Relaxed point defects in LuBi3O6 (R-3)

Each is one defect in a periodic cell, named by the atoms that it adds and removes. Nearby atoms may have rearranged, and its site needn't be the most stable one. Unless it was free, the lattice is the bulk crystal's, which may come from another functional.

One interstitial Cl atom (Bi18ClLu6O36, charge +1), loosely relaxed in r2SCAN:
61
Lattice="5.1676 -8.9506 0 -5.1676 -8.9506 0 0 0 -10.9526" pbc="T T T"
Lu -5.092 -8.997 -10.934
O 0.855 -2.078 -10.646
O 1.851 -12.343 -10.281
O -0.723 -10.083 -10.271
O -1.326 -13.34 -10.205
O -4.177 -7.451 -9.671
Bi -2.525 -5.439 -9.674
Bi 0.988 -8.216 -9.636
Bi 1.445 -4.015 -9.641
O 3.601 -8.867 -9.475
Lu -0.038 -11.915 -9.148
Bi -2.328 -9.296 -8.756
O -0.699 -4.543 -8.846
Bi -0.768 -15.537 -8.72
O 1.594 -6.323 -8.685
Bi 3.32 -10.817 -8.615
O -0.926 -7.65 -8.633
O 0.551 -13.717 -7.954
O 1.248 -10.429 -8.005
O -1.488 -11.08 -7.762
Cl 0.669 -1.95 -7.613
Lu -0.104 -6.025 -7.314
O -0.303 -16.048 -6.679
O 3.494 -10.055 -6.538
O -2.819 -9.029 -6.412
O -2.012 -6.044 -6.084
Bi 0.908 -14.254 -5.889
Bi 1.464 -9.933 -5.881
Bi -2.464 -11.324 -5.781
O 0.258 -7.623 -5.773
O 0.892 -4.708 -5.795
Lu -0.001 -17.88 -5.534
O 1.413 -11.998 -5.176
Bi -1.686 -7.913 -5.028
Bi 2.481 -6.146 -5.026
Bi -0.731 -3.495 -4.984
O -1.237 -13.392 -4.854
O -1.09 -10.067 -4.548
O 0.625 -1.875 -4.514
O 3.468 -8.395 -4.296
O -3.765 -7.64 -4.31
Lu -0.103 -11.917 -3.566
O -1.329 -7.329 -3.062
O 1.911 -6.153 -3.022
O -0.641 -4.077 -2.971
O 0.714 -13.458 -2.253
Bi 2.846 -8.53 -2.287
O 1.029 -10.566 -2.208
Bi -3.603 -7.014 -2.224
O -1.753 -11.774 -2.047
Bi 0.996 -2.317 -1.954
Lu -0.015 -5.92 -1.919
O 4.105 -10.2 -1.56
Bi 2.466 -12.269 -1.479
O -3.379 -9.093 -1.471
O -0.605 -16.366 -1.431
Bi -0.868 -9.539 -1.434
Bi -1.585 -13.866 -1.347
O -1.892 -5.485 -0.757
O 0.351 -7.704 -0.683
O 1.326 -4.647 -0.718

One interstitial Cl atom (Bi18ClLu6O36, atomic moments summing to 0.9 μB), loosely relaxed in r2SCAN:
61
Lattice="5.1676 -8.9506 0 -5.1676 -8.9506 0 0 0 -10.9526" pbc="T T T"
O 0.846 -2.067 -10.655
O 1.857 -12.329 -10.276
O -0.726 -10.083 -10.254
O -1.282 -13.352 -10.244
O -4.175 -7.489 -9.666
Bi -2.521 -5.412 -9.667
Bi 1.454 -4.016 -9.665
Bi 0.956 -8.228 -9.602
O 3.575 -8.871 -9.514
Lu -0.043 -11.908 -9.144
O -0.676 -4.546 -8.904
Bi -0.75 -15.533 -8.725
Bi -2.388 -9.3 -8.678
O 1.586 -6.301 -8.734
Bi 3.312 -10.793 -8.604
O -0.943 -7.675 -8.551
O 0.549 -13.729 -7.979
O 1.24 -10.462 -7.958
O -1.518 -11.123 -7.763
Cl 0.64 -2.069 -7.596
Lu -0.089 -5.996 -7.319
O -0.277 -16.051 -6.696
O 3.512 -9.959 -6.578
O -2.906 -9.068 -6.42
O -1.976 -5.916 -6.135
Bi 0.94 -14.265 -5.885
Bi -2.445 -11.367 -5.763
Bi 1.5 -9.913 -5.827
O 0.484 -7.518 -5.791
O 0.91 -4.694 -5.79
Lu 0.018 -17.858 -5.5
O 1.554 -12.002 -5.084
Bi -1.617 -7.876 -5.048
Bi 2.435 -6.197 -5.049
Bi -0.749 -3.488 -4.997
O -1.213 -13.347 -4.864
O -0.973 -10.186 -4.635
O 0.598 -1.852 -4.465
O 3.391 -8.469 -4.301
O -3.876 -7.478 -4.319
Lu -0.064 -11.933 -3.584
O -1.372 -7.338 -2.968
O 1.86 -6.218 -3.043
O -0.687 -4.12 -2.998
Bi 2.8 -8.534 -2.275
O 0.713 -13.474 -2.216
O 1.01 -10.556 -2.171
Bi -3.611 -7.007 -2.24
O -1.745 -11.755 -2.057
Bi 0.985 -2.312 -1.982
Lu -0.028 -5.928 -1.905
O 4.082 -10.213 -1.569
Bi 2.474 -12.269 -1.477
O -3.438 -9.131 -1.549
O -0.649 -16.363 -1.43
Bi -1.571 -13.861 -1.372
Bi -0.88 -9.556 -1.416
O -1.875 -5.438 -0.736
O 1.338 -4.652 -0.737
O 0.346 -7.703 -0.645
Lu -5.11 -9.002 -0.009

One interstitial F atom (Bi18FLu6O36, charge -1), loosely relaxed in r2SCAN:
61
Lattice="5.1676 -8.9506 0 -5.1676 -8.9506 0 0 0 -10.9526" pbc="T T T"
O -1.261 -13.293 -10.275
O 1.91 -12.364 -10.31
O -0.679 -10.098 -10.264
O 0.925 -1.82 -10.073
O -4.148 -7.438 -9.767
Bi -2.504 -5.423 -9.657
O 3.638 -8.895 -9.499
Bi 0.977 -8.315 -9.523
Bi 1.483 -3.915 -9.548
Lu 0.019 -11.901 -9.15
O -0.599 -4.63 -8.922
Bi -0.785 -15.518 -8.776
Bi -2.51 -9.349 -8.734
Bi 3.628 -10.839 -8.561
O 1.736 -6.42 -8.633
O -0.879 -7.745 -8.423
O 0.503 -13.753 -8.036
O 1.455 -10.627 -7.978
O -1.674 -11.229 -7.936
F 0.621 -2.63 -7.368
Lu 0.036 -6.053 -7.317
O -0.329 -16.059 -6.72
O 3.723 -10.021 -6.594
O -3.202 -9.304 -6.58
Bi 0.853 -14.313 -5.896
Bi -2.619 -11.361 -5.943
O -1.673 -5.675 -5.923
Bi 1.648 -9.974 -5.834
O 1.054 -4.758 -5.751
O 0.628 -7.552 -5.725
Lu -5.121 -8.891 -5.451
Bi -0.849 -3.721 -5.122
O -0.978 -13.449 -4.956
Bi -1.475 -7.914 -5.036
Bi 2.437 -6.298 -5.01
O 1.743 -11.998 -4.94
O -0.883 -10.254 -4.88
O 0.729 -1.768 -4.368
O 3.301 -8.675 -4.277
O -4.024 -7.334 -4.33
Lu -0.087 -11.904 -3.672
O -0.638 -4.172 -3.06
O -1.271 -7.395 -2.957
O 1.868 -6.293 -2.973
Bi -3.655 -6.991 -2.261
Bi 0.922 -2.259 -2.273
O 0.665 -13.462 -2.21
O -1.798 -11.765 -2.222
O 0.975 -10.532 -2.185
Bi 2.777 -8.578 -2.229
Lu -0.012 -5.928 -1.841
O -3.479 -9.152 -1.628
O -0.64 -16.361 -1.49
Bi 2.437 -12.316 -1.511
O 4.104 -10.259 -1.524
Bi -1.631 -13.804 -1.371
Bi -0.856 -9.518 -1.4
O -1.898 -5.447 -0.746
O 1.296 -4.554 -0.657
O 0.362 -7.715 -0.576
Lu -5.076 -9.005 -0.033

One interstitial F atom (Bi18FLu6O36, charge +1), loosely relaxed in r2SCAN:
61
Lattice="5.1676 -8.9506 0 -5.1676 -8.9506 0 0 0 -10.9526" pbc="T T T"
O 0.848 -2.023 -10.523
O 1.909 -12.362 -10.334
O -0.706 -10.094 -10.282
O -1.24 -13.366 -10.191
O 0.954 -16.192 -9.789
Bi -2.532 -5.472 -9.698
Bi 1.007 -8.284 -9.616
Bi 1.444 -3.975 -9.537
O 3.782 -8.841 -9.315
Lu 0.056 -11.92 -9.153
Bi -2.393 -9.355 -8.815
O -0.642 -4.525 -8.806
Bi -0.791 -15.501 -8.703
O -0.93 -7.737 -8.667
O 1.569 -6.354 -8.722
Bi 3.644 -10.864 -8.572
O 1.47 -10.58 -8.024
O 0.568 -13.705 -7.916
O -1.516 -11.091 -7.896
F 0.796 -2.014 -7.637
Lu -0.126 -6.102 -7.328
O -0.254 -16.071 -6.667
O 3.684 -10.276 -6.477
O -2.865 -9.117 -6.497
O -2.024 -6.158 -6.122
Bi -2.587 -11.332 -5.951
Bi 0.918 -14.293 -5.879
Bi 1.593 -10.027 -5.927
O 0.265 -7.71 -5.796
O 0.893 -4.757 -5.839
Lu -5.12 -8.962 -5.537
O 1.405 -12.016 -5.129
Bi -1.671 -8.009 -5.055
Bi 2.493 -6.195 -5.025
Bi -0.684 -3.553 -4.956
O -1.214 -13.494 -4.836
O -1.158 -10.134 -4.632
O 0.695 -1.951 -4.614
O 3.506 -8.44 -4.319
O -3.683 -7.799 -4.292
Lu -0.199 -11.925 -3.609
O -1.3 -7.306 -3.094
O 1.911 -6.217 -3.019
O -0.45 -4.055 -2.912
Bi 2.843 -8.54 -2.306
O 0.605 -13.43 -2.189
O 1.022 -10.617 -2.224
Bi -3.505 -7.001 -2.22
O -1.789 -11.772 -2.014
Lu 0.022 -5.954 -1.878
Bi 0.991 -2.451 -1.813
O -0.636 -16.366 -1.455
Bi 2.41 -12.23 -1.508
O 4.067 -10.219 -1.47
Bi -0.883 -9.546 -1.418
Bi -1.499 -13.886 -1.311
O -3.254 -8.952 -1.28
O -1.93 -5.627 -0.784
O 0.44 -7.738 -0.666
O 1.242 -4.526 -0.662
Lu -5.08 -8.924 -0.002

One interstitial F atom (Bi18FLu6O36, atomic moments summing to 0.9 μB), loosely relaxed in r2SCAN:
61
Lattice="5.1676 -8.9506 0 -5.1676 -8.9506 0 0 0 -10.9526" pbc="T T T"
O 0.835 -2.025 -10.539
O 1.934 -12.333 -10.319
O -0.706 -10.114 -10.272
O -1.157 -13.4 -10.224
O -4.197 -7.279 -9.813
Bi -2.536 -5.432 -9.683
Bi 0.994 -8.295 -9.588
Bi 1.43 -3.96 -9.556
O 3.77 -8.843 -9.333
Lu 0.061 -11.916 -9.15
O -0.622 -4.529 -8.87
Bi -0.768 -15.508 -8.724
Bi -2.431 -9.363 -8.728
O 1.566 -6.355 -8.746
Bi 3.641 -10.857 -8.562
O -0.916 -7.796 -8.554
O 0.605 -13.726 -7.955
O 1.479 -10.61 -7.985
O -1.505 -11.108 -7.872
F 0.775 -2.197 -7.714
Lu -0.113 -6.075 -7.33
O -0.216 -16.078 -6.69
O 3.72 -10.213 -6.494
O -2.987 -9.182 -6.506
O -2.023 -6.05 -6.201
Bi 0.963 -14.328 -5.894
Bi -2.568 -11.385 -5.926
Bi 1.624 -10.01 -5.88
O 0.475 -7.545 -5.762
O 0.9 -4.728 -5.841
Lu -5.1 -8.929 -5.474
Bi -1.61 -7.97 -5.061
O 1.55 -11.999 -5.027
Bi 2.429 -6.221 -5.044
Bi -0.694 -3.516 -4.968
O -1.248 -13.424 -4.845
O -1.054 -10.264 -4.73
O 0.685 -1.919 -4.537
O 3.412 -8.517 -4.322
O -3.791 -7.577 -4.313
Lu -0.158 -11.957 -3.629
O -1.355 -7.287 -3.001
O 1.854 -6.272 -3.034
O -0.51 -4.08 -2.94
Bi 2.779 -8.543 -2.293
O 0.619 -13.462 -2.172
O 0.99 -10.609 -2.184
Bi -3.524 -7.007 -2.227
O -1.771 -11.746 -2.011
Lu 0.003 -5.943 -1.854
Bi 1.002 -2.423 -1.855
Bi 2.437 -12.237 -1.509
O 4.037 -10.23 -1.476
O -0.701 -16.365 -1.446
Bi -0.885 -9.578 -1.404
O -3.358 -9.058 -1.425
Bi -1.491 -13.887 -1.326
O -1.919 -5.534 -0.761
O 1.263 -4.528 -0.679
O 0.409 -7.72 -0.616
Lu -5.103 -8.94 -0.029

One interstitial Ni atom (Bi18Lu6NiO36, charge +2), loosely relaxed in r2SCAN:
61
Lattice="5.1676 -8.9506 0 -5.1676 -8.9506 0 0 0 -10.9526" pbc="T T T"
O -1.469 -13.257 -10.277
O 1.771 -12.529 -10.264
O -0.436 -10.105 -10.202
O -3.641 -10.649 -10.144
Bi 1.651 -3.862 -9.655
Bi -2.534 -5.634 -9.55
Bi 0.884 -8.239 -9.534
O 3.741 -8.868 -9.277
Lu -0.05 -12.024 -9.12
O -4.147 -8.05 -9.129
Bi 3.312 -11.155 -8.783
O -0.88 -7.259 -8.773
Bi -1.047 -15.52 -8.659
Bi -2.424 -9.482 -8.684
O 1.872 -6.266 -8.522
O -1.149 -4.41 -8.449
O 0.471 -13.847 -7.987
O -1.961 -11.704 -7.951
Ni -0.031 -0.235 -8.034
O 1.36 -10.843 -7.907
Lu 0.057 -5.857 -7.284
O 4.031 -10.217 -6.905
O -3.746 -9.526 -6.879
O -0.71 -15.931 -6.511
O 1.144 -4.439 -5.965
Bi 0.739 -14.285 -5.885
Bi -2.571 -11.677 -5.866
Bi 1.54 -9.969 -5.87
O 0.606 -7.449 -5.76
O -1.601 -5.726 -5.736
Lu 5.102 -8.934 -5.298
O -0.517 -10.251 -5.159
O -1.037 -13.218 -5.068
Bi -1.492 -7.825 -5.02
Bi 2.433 -6.433 -4.971
Bi -0.984 -3.634 -5.037
O 1.857 -11.932 -4.914
O -4.017 -7.402 -4.34
O 0.523 -1.784 -4.276
O 3.194 -8.565 -4.243
Lu 0.037 -11.813 -3.642
O -1.213 -7.418 -2.972
O -0.669 -4.149 -2.997
O 1.953 -6.357 -2.862
O 0.704 -13.448 -2.277
O -1.727 -11.681 -2.272
Bi -3.667 -6.996 -2.284
O 0.972 -10.352 -2.243
Bi 0.891 -2.277 -2.225
Bi 2.707 -8.56 -2.117
Lu 0.012 -5.931 -1.834
O -3.529 -9.101 -1.644
Bi -1.625 -13.796 -1.477
Bi 2.491 -12.417 -1.41
Bi -0.875 -9.569 -1.353
O -0.58 -16.31 -1.286
O 4.115 -10.349 -1.264
O 1.362 -4.497 -0.757
O 0.555 -7.724 -0.614
O -1.738 -5.376 -0.598
Lu -5.028 -9.039 -0.005

One interstitial Ni atom (Bi18Lu6NiO36, charge +4), loosely relaxed in r2SCAN:
61
Lattice="5.1676 -8.9506 0 -5.1676 -8.9506 0 0 0 -10.9526" pbc="T T T"
O -1.417 -13.219 -10.313
O 1.824 -12.51 -10.311
O -0.412 -10.068 -10.314
Bi 0.872 -8.322 -9.64
Bi -2.471 -5.549 -9.649
Bi 1.594 -4.039 -9.634
Lu -0.006 -11.934 -9.171
O 3.69 -8.782 -9.162
O -4.257 -7.776 -9.162
O 0.585 -1.393 -9.163
Bi -0.962 -15.356 -8.775
Bi 3.446 -11.063 -8.76
Bi -2.468 -9.389 -8.754
O -0.887 -7.488 -8.689
O 1.763 -5.998 -8.697
O -0.845 -4.456 -8.718
O 0.474 -13.754 -7.976
O -1.839 -11.476 -7.981
O 1.321 -10.575 -7.991
Ni 0.004 -0.01 -7.997
Lu 0.004 -5.973 -7.295
O -0.6 -16.455 -6.908
O 4.216 -10.205 -6.894
O -3.612 -9.162 -6.895
Bi 0.946 -14.14 -5.899
Bi -2.395 -11.666 -5.9
Bi 1.431 -10.002 -5.903
O 1.063 -4.593 -5.866
O 0.657 -7.567 -5.834
O -1.717 -5.742 -5.845
O -1.059 -13.261 -5.16
O 1.673 -12.184 -5.183
O -0.62 -10.351 -5.181
Lu 5.165 -8.95 -5.224
Bi -0.763 -3.614 -5.06
Bi -1.652 -7.814 -5.046
Bi 2.426 -6.481 -5.042
O 3.27 -8.548 -4.251
O -3.872 -7.515 -4.256
O 0.576 -1.844 -4.255
Lu -0.002 -11.927 -3.653
O -1.335 -7.367 -2.997
O 1.873 -6.444 -2.995
O -0.507 -4.117 -3.012
O 0.681 -13.524 -2.289
O -1.753 -11.751 -2.317
O 1.05 -10.513 -2.32
Bi 2.671 -8.539 -2.174
Bi -3.57 -6.999 -2.173
Bi 0.883 -2.384 -2.179
Lu -0.002 -5.968 -1.881
Bi -1.595 -13.843 -1.464
Bi 2.452 -12.35 -1.461
Bi -0.861 -9.585 -1.465
O -0.702 -16.3 -1.251
O 4.124 -10.401 -1.217
O -3.394 -9.117 -1.233
O 0.49 -7.792 -0.722
O -1.842 -5.503 -0.73
O 1.308 -4.59 -0.729
Lu -5.16 -8.961 -0.011

One interstitial Ni atom (Bi18Lu6NiO36), loosely relaxed in r2SCAN:
61
Lattice="5.1676 -8.9506 0 -5.1676 -8.9506 0 0 0 -10.9526" pbc="T T T"
Lu -0.022 -17.825 -10.947
O 1.766 -12.243 -10.299
O -0.782 -10.156 -10.297
O -1.284 -13.424 -10.227
O 3.306 -8.746 -9.648
Bi 0.905 -8.27 -9.578
O -4.263 -7.382 -9.58
O 0.635 -1.531 -9.563
Bi -2.455 -5.636 -9.547
Bi 1.532 -4.101 -9.541
Lu -0.065 -11.905 -9.105
O 1.59 -6.256 -8.959
Bi 3.501 -10.828 -8.853
Bi -2.695 -9.393 -8.757
Bi -0.915 -15.448 -8.692
O -1.152 -7.286 -8.727
O -0.674 -4.394 -8.741
O -1.884 -11.315 -7.958
O 0.268 -13.698 -7.864
O 1.279 -10.534 -7.931
Lu 0.034 -6.031 -7.324
Ni 0.188 -3.076 -6.943
O 4.217 -10.471 -6.825
O 1.415 -4.48 -6.679
O -0.657 -16.081 -6.563
O -3.19 -9.289 -6.583
O 0.787 -7.733 -6.139
Bi 0.859 -14.368 -5.879
Bi -2.732 -11.454 -5.947
Bi 1.444 -9.912 -5.874
O -1.41 -5.684 -5.662
Lu -5.113 -8.974 -5.478
O 1.612 -12.314 -5.064
Bi 2.628 -6.433 -5.062
O -0.506 -10.231 -4.988
Bi -1.579 -7.877 -5.027
Bi -1.21 -3.598 -4.874
O -0.877 -13.763 -4.738
O -3.756 -7.573 -4.36
O 3.403 -8.388 -4.337
O 0.588 -1.691 -4.183
Lu -0.087 -11.987 -3.676
O 1.91 -6.436 -2.965
O -0.317 -4.178 -2.969
O -1.317 -7.372 -2.943
O -1.771 -11.723 -2.251
O 1.013 -10.675 -2.201
Bi 2.723 -8.5 -2.241
Bi -3.5 -7.015 -2.223
Bi 0.82 -2.352 -2.179
O 0.619 -13.464 -2.092
Lu 0.044 -6.005 -1.792
O -0.76 -16.283 -1.416
Bi -1.571 -13.87 -1.388
Bi 2.332 -12.274 -1.384
O 4.123 -10.286 -1.391
Bi -0.917 -9.674 -1.423
O -3.39 -9.009 -1.294
O 0.636 -7.873 -0.705
O -1.882 -5.735 -0.64
O 1.276 -4.605 -0.644

One interstitial Ni atom (Bi18Lu6NiO36, charge -2), loosely relaxed in r2SCAN:
61
Lattice="5.1676 -8.9506 0 -5.1676 -8.9506 0 0 0 -10.9526" pbc="T T T"
O -1.252 -13.352 -10.295
O 1.763 -12.339 -10.32
O -0.537 -10.028 -10.296
O 3.409 -8.637 -9.713
O -4.162 -7.441 -9.594
Bi 0.775 -8.22 -9.529
Bi -2.424 -5.558 -9.53
Bi 1.632 -3.976 -9.53
O 0.662 -1.486 -9.461
Lu -0.046 -11.906 -9.123
Bi 3.345 -10.684 -8.891
O -0.699 -4.341 -8.778
Bi -0.846 -15.499 -8.708
Bi -2.719 -9.39 -8.694
O -1.008 -7.179 -8.721
O 1.769 -6.024 -8.654
O -1.966 -11.432 -8.178
O 1.219 -10.449 -8.005
O 0.333 -13.68 -7.858
Ni 0.012 -3.019 -7.438
Lu 0.09 -5.84 -7.221
O 3.869 -10.219 -6.841
O -0.476 -16.132 -6.666
O -3.264 -9.352 -6.617
Bi -3.091 -11.668 -6.081
O 0.633 -7.661 -6.049
O -1.662 -5.709 -5.871
Bi 0.856 -14.349 -5.841
Bi 1.546 -9.949 -5.839
Lu -0.003 -0.045 -5.497
O 1.098 -4.897 -5.407
O 1.533 -12.161 -5.177
Bi -1.45 -8.001 -5.104
Bi -0.997 -3.692 -5.09
Bi 2.554 -6.406 -4.955
O -0.965 -13.736 -4.711
O -0.429 -10.016 -4.707
O 3.319 -8.802 -4.254
O -3.918 -7.629 -4.307
O 0.626 -1.856 -4.342
Lu -0.131 -11.931 -3.73
O -1.243 -7.374 -3.03
O 1.934 -6.543 -2.909
O -0.439 -4.141 -2.939
Bi -3.542 -7.056 -2.293
Bi 0.84 -2.452 -2.259
O 0.673 -13.468 -2.214
O -1.715 -11.759 -2.169
O 1.073 -10.66 -2.198
Bi 2.792 -8.632 -2.196
Lu 0.027 -5.984 -1.835
O -0.582 -16.396 -1.544
Bi -0.829 -9.597 -1.452
Bi -1.574 -13.841 -1.414
Bi 2.37 -12.353 -1.426
O 4.227 -10.362 -1.356
O -3.291 -9.044 -1.313
O 1.362 -4.573 -0.768
O 0.506 -7.787 -0.649
O -1.793 -5.592 -0.602
Lu -5.072 -8.903 -0.021

One interstitial Ni atom (Bi18Lu6NiO36, charge -1, atomic moments summing to 0.9 μB), loosely relaxed in r2SCAN:
61
Lattice="5.1676 -8.9506 0 -5.1676 -8.9506 0 0 0 -10.9526" pbc="T T T"
O -1.249 -13.35 -10.29
O 1.772 -12.352 -10.272
O -0.586 -10.004 -10.279
O 3.401 -8.623 -9.793
O -4.062 -7.25 -9.803
Bi 0.731 -8.306 -9.596
Bi 1.632 -3.961 -9.558
O 0.713 -1.407 -9.574
Bi -2.469 -5.638 -9.518
Lu -0.056 -11.905 -9.116
Bi 3.337 -10.633 -8.978
Bi -0.923 -15.406 -8.733
Bi -2.713 -9.421 -8.665
O -0.967 -7.191 -8.741
O -0.491 -4.327 -8.594
O 1.952 -5.872 -8.453
O -1.968 -11.404 -8.128
O 1.267 -10.392 -8.095
O 0.25 -13.665 -7.859
Ni -0.192 -2.934 -7.316
Lu 0.136 -5.947 -7.211
O 3.972 -10.218 -6.913
O -0.516 -16.103 -6.684
O -3.3 -9.359 -6.59
Bi -3.134 -11.646 -6.032
O 0.658 -7.736 -6.003
Bi 0.821 -14.42 -5.857
Bi 1.569 -9.931 -5.824
O -1.598 -5.807 -5.807
Lu 5.138 -8.972 -5.495
O 1.09 -4.878 -5.466
O 1.662 -12.202 -5.057
Bi -1.457 -8.047 -5.083
Bi -1.11 -3.806 -4.988
Bi 2.557 -6.38 -4.949
O -0.928 -13.747 -4.724
O -0.352 -10.069 -4.722
O -3.964 -7.528 -4.367
O 3.238 -8.848 -4.305
O 0.635 -1.797 -4.305
Lu -0.083 -11.974 -3.703
O -1.225 -7.439 -3.026
O 1.924 -6.48 -2.915
O -0.503 -4.146 -2.879
Bi -3.576 -7.033 -2.327
O 0.703 -13.501 -2.185
O -1.725 -11.793 -2.192
O 1.061 -10.669 -2.155
Bi 2.771 -8.646 -2.217
Bi 0.844 -2.363 -2.247
Lu 0.016 -6.002 -1.822
O -0.593 -16.367 -1.639
Bi -0.857 -9.607 -1.501
O -3.368 -9.105 -1.47
Bi -1.584 -13.878 -1.423
Bi 2.378 -12.374 -1.381
O 4.214 -10.29 -1.397
O 0.485 -7.856 -0.711
O 1.376 -4.718 -0.66
O -1.814 -5.621 -0.567
Lu -5.051 -8.812 -0.051

One interstitial Ni atom (Bi18Lu6NiO36, charge +1, atomic moments summing to 1 μB), loosely relaxed in r2SCAN:
61
Lattice="5.1676 -8.9506 0 -5.1676 -8.9506 0 0 0 -10.9526" pbc="T T T"
O -1.458 -13.23 -10.282
O 1.774 -12.507 -10.256
O -3.704 -10.666 -10.151
O -0.443 -10.111 -10.214
Bi 1.665 -3.867 -9.624
Bi 0.881 -8.257 -9.512
Bi -2.523 -5.611 -9.51
O 3.623 -8.84 -9.441
O -4.107 -7.951 -9.272
Lu -0.042 -12.006 -9.106
Bi -1.025 -15.567 -8.674
Bi 3.343 -11.086 -8.727
Bi -2.49 -9.44 -8.701
O -0.898 -7.252 -8.739
O 1.877 -6.282 -8.515
O -1.089 -4.378 -8.441
O 0.484 -13.838 -7.983
O -1.963 -11.695 -7.96
Ni -0.071 -0.212 -8.043
O 1.331 -10.77 -7.904
Lu 0.068 -5.856 -7.281
O 3.898 -10.226 -6.773
O -3.673 -9.569 -6.827
O -0.673 -15.961 -6.517
Bi 0.752 -14.298 -5.885
Bi -2.563 -11.615 -5.871
Bi 1.567 -9.974 -5.852
O 1.15 -4.452 -5.938
O 0.618 -7.446 -5.753
O -1.595 -5.735 -5.737
Lu 5.109 -8.951 -5.314
O -1.014 -13.257 -5.051
O -0.562 -10.281 -5.136
Bi -1.476 -7.839 -5.021
Bi 2.442 -6.4 -4.978
Bi -0.975 -3.646 -5.034
O 1.851 -11.956 -4.92
O -4.004 -7.419 -4.336
O 0.541 -1.799 -4.28
O 3.213 -8.561 -4.232
Lu 0.034 -11.836 -3.645
O -1.181 -7.437 -2.972
O -0.681 -4.165 -2.988
O 1.944 -6.325 -2.879
O 0.72 -13.461 -2.267
O -1.722 -11.708 -2.271
O 0.974 -10.357 -2.259
Bi -3.671 -7.012 -2.279
Bi 0.89 -2.279 -2.226
Bi 2.72 -8.571 -2.126
Lu 0.011 -5.938 -1.825
O -3.528 -9.126 -1.663
Bi -1.639 -13.795 -1.467
Bi 2.489 -12.432 -1.393
Bi -0.859 -9.56 -1.356
O -0.568 -16.324 -1.347
O 4.118 -10.336 -1.348
O 1.366 -4.524 -0.73
O 0.528 -7.734 -0.6
O -1.745 -5.384 -0.587
Lu -5.047 -9.041 -0.01

One interstitial Ni atom (Bi18Lu6NiO36, charge +3, atomic moments summing to 1 μB), loosely relaxed in r2SCAN:
61
Lattice="5.1676 -8.9506 0 -5.1676 -8.9506 0 0 0 -10.9526" pbc="T T T"
O -1.509 -13.23 -10.264
O 1.803 -12.554 -10.2
O -3.581 -10.578 -10.16
O -0.414 -10.005 -10.123
Bi 1.652 -3.816 -9.641
Bi 0.875 -8.222 -9.534
Bi -2.593 -5.66 -9.53
O 3.819 -8.925 -9.243
Lu -0.056 -11.997 -9.135
O -4.122 -8.034 -9.122
Bi -1.109 -15.417 -8.794
Bi 3.303 -11.266 -8.808
O -0.852 -7.238 -8.751
Bi -2.367 -9.458 -8.685
O 1.857 -6.146 -8.523
O -1.319 -4.441 -8.272
O 0.34 -13.888 -8.071
O -1.977 -11.673 -7.964
Ni -0.022 -0.197 -8.004
O 1.42 -10.958 -7.891
Lu 0.034 -5.845 -7.254
O 4.036 -10.224 -6.9
O -3.803 -9.516 -6.893
O -0.689 -16.031 -6.669
Bi 0.691 -14.441 -5.947
Bi 1.615 -9.943 -5.894
O 1.301 -4.581 -5.914
Bi -2.531 -11.723 -5.844
O 0.611 -7.463 -5.776
O -1.58 -5.773 -5.627
O -0.473 -10.248 -5.156
Lu 5.064 -9.009 -5.23
O -0.993 -13.276 -5.078
Bi -1.366 -7.924 -4.982
Bi 2.45 -6.338 -5.011
Bi -1.114 -3.694 -4.987
O 1.937 -11.884 -4.851
O 0.789 -16.21 -4.301
O 0.719 -1.801 -4.289
O 3.135 -8.859 -4.229
Lu 0.065 -11.829 -3.653
O -0.951 -7.598 -2.952
O 1.946 -6.068 -2.956
O -0.91 -4.218 -2.956
O -1.82 -11.712 -2.439
O 0.783 -13.445 -2.316
O 0.946 -10.274 -2.282
Bi -3.787 -6.863 -2.301
Bi 1.086 -2.201 -2.248
Bi 2.644 -8.751 -2.148
Lu 0.024 -5.904 -1.846
O -3.539 -9.073 -1.725
Bi -1.707 -13.83 -1.52
Bi 2.574 -12.459 -1.41
Bi -0.873 -9.41 -1.387
O 3.998 -10.223 -1.252
O -0.451 -16.161 -1.182
O 1.38 -4.525 -0.738
O 0.472 -7.719 -0.604
O -1.699 -5.357 -0.54
Lu -5.005 -8.996 -0.026
